Relaxed structures from a DFT study of the aqueous oxidation of the Si-H bond of Si(OSiH3)3-H (a cluster model of silicon's native oxide) by H2O2 with HF; 3 further explicit waters, its parts already together, multistep oxidation

They can include metastable forms and fragments. Learned potentials proposed many of the starting structures.

The reactants' complex (1 F, 19 H, 8 O and 4 Si atoms, singlet), relaxed in B3LYP-D4 in a continuum of water:
32
pbc="F F F"
Si 1.41 -0.312 -2.184
O 0.414 -0.742 -0.911
Si 0.516 -0.796 0.725
O 1.2 0.604 1.24
Si 2.613 1.074 1.993
O 1.463 -2.02 1.195
Si 2.415 -3.335 0.892
H -0.834 -0.925 1.266
O -2.165 -1.521 -1.756
O -2.851 -0.257 -1.706
F -2.552 2.158 1.786
O -1.184 1.916 -2.031
O -0.628 2.652 0.462
O -3.678 -0.115 0.809
H 0.613 -0.434 -3.419
H 1.899 1.069 -1.987
H 2.558 -1.248 -2.212
H 2.679 0.467 3.341
H 3.769 0.634 1.179
H 2.57 2.548 2.085
H 3.831 -2.954 1.1
H 2.034 -4.411 1.834
H 2.21 -3.781 -0.506
H -1.25 -1.283 -1.487
H 0.089 2.047 0.742
H -3.311 0.711 1.199
H -1.689 2.578 -2.527
H -1.782 1.134 -1.961
H -1.706 2.375 1.206
H -0.829 2.407 -0.489
H -4.64 -0.026 0.882
H -3.187 -0.212 -0.759

The products' complex (1 F, 19 H, 8 O and 4 Si atoms, singlet), relaxed in B3LYP-D4 in a continuum of water:
32
pbc="F F F"
Si 2.326 0.133 1.123
O 1.004 -0.005 0.161
Si -0.107 -0.659 -0.806
O 0.588 -1.576 -1.944
Si 1.893 -2.421 -2.493
O -1.086 -1.596 0.12
Si -1.981 -2.993 -0.023
H -1.742 0.923 -1.077
O -0.961 0.497 -1.558
O -1.68 2.042 1.737
F -2.837 1.6 -0.281
O -1.269 -0.369 2.704
O 0.546 2.865 -1.694
O 0.549 3.181 1.016
H 3.213 1.185 0.577
H 1.895 0.491 2.494
H 3.051 -1.16 1.155
H 1.751 -3.844 -2.11
H 3.131 -1.862 -1.899
H 1.936 -2.297 -3.968
H -1.076 -4.132 -0.3
H -2.958 -2.846 -1.126
H -2.678 -3.187 1.266
H 0.04 2.025 -1.764
H -2.242 1.845 0.794
H -0.8 2.482 1.483
H -1.144 -0.896 1.89
H -0.445 -0.474 3.206
H 1.419 2.663 -2.065
H 0.603 3.107 0.027
H -1.473 1.147 2.151
H 0.535 4.132 1.202

An intermediate (1 F, 19 H, 8 O and 4 Si atoms, singlet), relaxed in B3LYP-D4 in a continuum of water:
32
pbc="F F F"
Si -2.449 -2.665 -0.848
O -1.191 -1.628 -1.035
Si -0.546 -0.176 -0.575
O 0.26 -0.232 0.918
Si 1.461 -1.257 1.451
O 0.985 -0.571 -1.469
Si 1.243 -1.848 -2.499
H -0.648 1.092 -1.332
O -2.543 -0.417 1.278
O -2.044 0.437 0.214
F 2.538 1.266 -1.422
O -2.04 2.871 1.328
O 2.045 3.182 0.452
O 0.302 2.206 2.019
H -3.756 -1.974 -0.95
H -2.35 -3.655 -1.949
H -2.354 -3.382 0.446
H 1.41 -1.218 2.931
H 2.791 -0.799 0.993
H 1.205 -2.632 0.971
H 0.256 -1.865 -3.604
H 2.597 -1.641 -3.07
H 1.219 -3.146 -1.787
H -1.824 -0.376 1.937
H 2.889 3.368 0.894
H 1.887 0.47 -1.452
H -2.154 2.019 0.822
H -2.08 3.578 0.666
H 2.246 2.493 -0.222
H 1.018 2.645 1.408
H 0.258 1.253 1.712
H -0.629 2.6 1.774
